Relaxed structures: GaAs0.375Sb0.625/Al0.8125Ga0.1875As0.8125Sb0.1875 on InP(001)

Each layer is strained to the substrate's lattice, and an alloy is one quasirandom cell.

A superlattice of the two layers (Al20As30Ga28Sb18), relaxed in r2SCAN:
96
Lattice="8.3226 0 0 0 8.3226 0 0 0 34.8339" pbc="T T T"
Ga 0.073 0.007 0.788
Ga 4.097 0.118 0.838
Ga 4.063 4.036 0.797
Ga 0.104 4.153 0.752
As 2.08 0.032 2.257
Sb 6.249 0.037 2.306
As 2.08 4.127 2.255
Sb 6.246 4.122 2.25
Ga 2.143 6.242 3.614
Ga 2.066 2.079 3.709
Ga 6.144 6.227 3.775
Ga 6.267 2.093 3.882
As 4.133 2.085 5.148
As 4.112 6.238 5.138
As 0.036 2.085 5.196
Sb 0.018 6.237 5.201
Ga 4.142 0.002 6.528
Ga 4.139 4.16 6.532
Ga 0.009 0.114 6.66
Ga 0.011 4.047 6.666
Sb 2.117 0.038 8.178
Sb 6.199 0.035 8.182
Sb 2.117 4.124 8.179
Sb 6.198 4.127 8.182
Ga 2.081 6.24 9.677
Ga 6.242 6.242 9.733
Ga 2.188 2.084 9.797
Ga 6.123 2.081 9.841
Sb 0.029 2.085 11.295
As 4.12 2.086 11.295
Sb 0.039 6.238 11.292
Sb 4.126 6.239 11.279
Ga 4.06 0.104 12.753
Ga 4.078 4.06 12.772
Ga 0.119 0.003 12.872
Ga 0.106 4.159 12.891
As 2.133 0.028 14.302
Sb 6.209 0.032 14.253
As 2.134 4.133 14.302
Sb 6.211 4.133 14.311
Ga 2.192 6.24 15.667
Ga 2.107 2.083 15.752
Ga 6.113 6.273 15.79
Ga 6.231 2.051 15.883
As 0.024 2.058 17.171
As 4.147 2.066 17.232
Sb 0.015 6.258 17.172
As 4.132 6.262 17.233
Al 4.136 0.011 18.642
Al 8.239 4.04 18.601
Al 4.236 4.159 18.573
Al 0.029 0.115 18.673
As 6.246 0.041 19.988
As 6.241 4.125 20.041
As 2.077 0.05 20.08
Sb 2.075 4.133 20.084
Ga 6.317 6.278 21.357
Al 6.23 2.047 21.464
Al 1.96 6.352 21.484
Al 2.091 1.991 21.609
As 4.205 2.031 22.928
As 8.279 2.045 22.903
Sb 4.188 6.269 22.891
As 8.267 6.281 22.897
Al 8.218 4.162 24.233
Al 8.293 0.005 24.339
Al 4.279 4.059 24.323
Al 4.183 0.08 24.433
Sb 2.066 4.15 25.749
As 2.06 0.019 25.758
As 6.261 0.017 25.753
As 6.27 4.146 25.761
Al 6.262 2.057 27.141
Ga 6.246 6.27 27.123
Ga 2.082 6.329 27.217
Al 2.067 1.984 27.256
As 4.21 2.045 28.557
As 8.28 2.043 28.559
As 4.206 6.275 28.561
As 8.285 6.275 28.559
Al 8.22 4.149 29.859
Al 4.28 4.161 29.884
Al 8.282 0.009 29.967
Al 4.21 8.321 29.988
As 2.068 0.022 31.295
Sb 2.073 4.152 31.315
As 6.263 0.008 31.406
As 6.268 4.147 31.37
Al 1.982 6.357 32.731
Al 2.069 1.979 32.803
Al 6.261 2.077 32.807
Ga 6.331 6.238 32.764
As 0.026 2.061 34.199
As 4.141 2.058 34.159
As 0.03 6.26 34.211
Sb 4.14 6.256 34.222
